Relaxed crystal structures

CaBiF7 (P21/m), relaxed in r2SCAN:
{"group": "P2_1/m", "cell": {"a": 5.404, "b": 7.023, "c": 8.029, "beta": 111.11}, "sites": [["Ca", "2e", 0.0514, 0.25, 0.2835], ["Bi", "2e", 0.7813, 0.25, 0.711], ["F", "2e", 0.8675, 0.25, -0.0195], ["F", "2e", 0.795, 0.25, 0.4593], ["F", "2e", 0.3832, 0.25, 0.5573], ["F", "4f", 0.0947, 0.4351, 0.7528], ["F", "4f", 0.6483, 0.5186, 0.7391]]}

CaBiF7 (P21/m), relaxed in r2SCAN:
{"group": "P2_1/m", "cell": {"a": 5.367, "b": 6.491, "c": 8.066, "beta": 109.4}, "sites": [["Ca", "2e", 0.9076, 0.25, 0.2838], ["Bi", "2e", 0.6261, 0.25, 0.7263], ["F", "2e", 0.6753, 0.25, 0.9893], ["F", "2e", 0.8471, 0.25, 0.5563], ["F", "2e", 0.3561, 0.25, 0.4729], ["F", "4f", 0.8833, 0.489, 0.811], ["F", "4f", 0.3649, 0.4758, 0.7321]]}

SrBiF7 (C2/c), relaxed in r2SCAN:
{"group": "C2/c", "cell": {"a": 5.309, "b": 15.985, "c": 6.617, "beta": 90.4}, "sites": [["Sr", "4e", 0, 0.1092, 0.25], ["Bi", "4e", 0, 0.3883, 0.25], ["F", "4e", 0, 0.26, 0.25], ["F", "8f", 0.1386, 0.3601, 0.9691], ["F", "8f", 0.1725, 0.1288, 0.5941], ["F", "8f", 0.2105, 0.4922, 0.1642]]}

BiMgF7 (C2/c), relaxed in r2SCAN:
{"group": "C2/c", "cell": {"a": 4.981, "b": 14.9, "c": 5.925, "beta": 90.02}, "sites": [["Mg", "4e", 0, 0.113, 0.25], ["Bi", "4e", 0, 0.3881, 0.25], ["F", "4e", 0, 0.2512, 0.25], ["F", "8f", 0.1689, 0.3609, 0.9417], ["F", "8f", 0.165, 0.1366, 0.5608], ["F", "8f", 0.24, 0.4987, 0.1793]]}

CaBiF7 (C2/c), relaxed in r2SCAN:
{"group": "C2/c", "cell": {"a": 5.189, "b": 15.489, "c": 6.354, "beta": 90.35}, "sites": [["Ca", "4e", 0, 0.1092, 0.25], ["Bi", "4e", 0, 0.3873, 0.25], ["F", "4e", 0, 0.2551, 0.25], ["F", "8f", 0.1507, 0.3601, 0.9601], ["F", "8f", 0.1701, 0.1328, 0.5821], ["F", "8f", 0.2218, 0.4947, 0.1718]]}
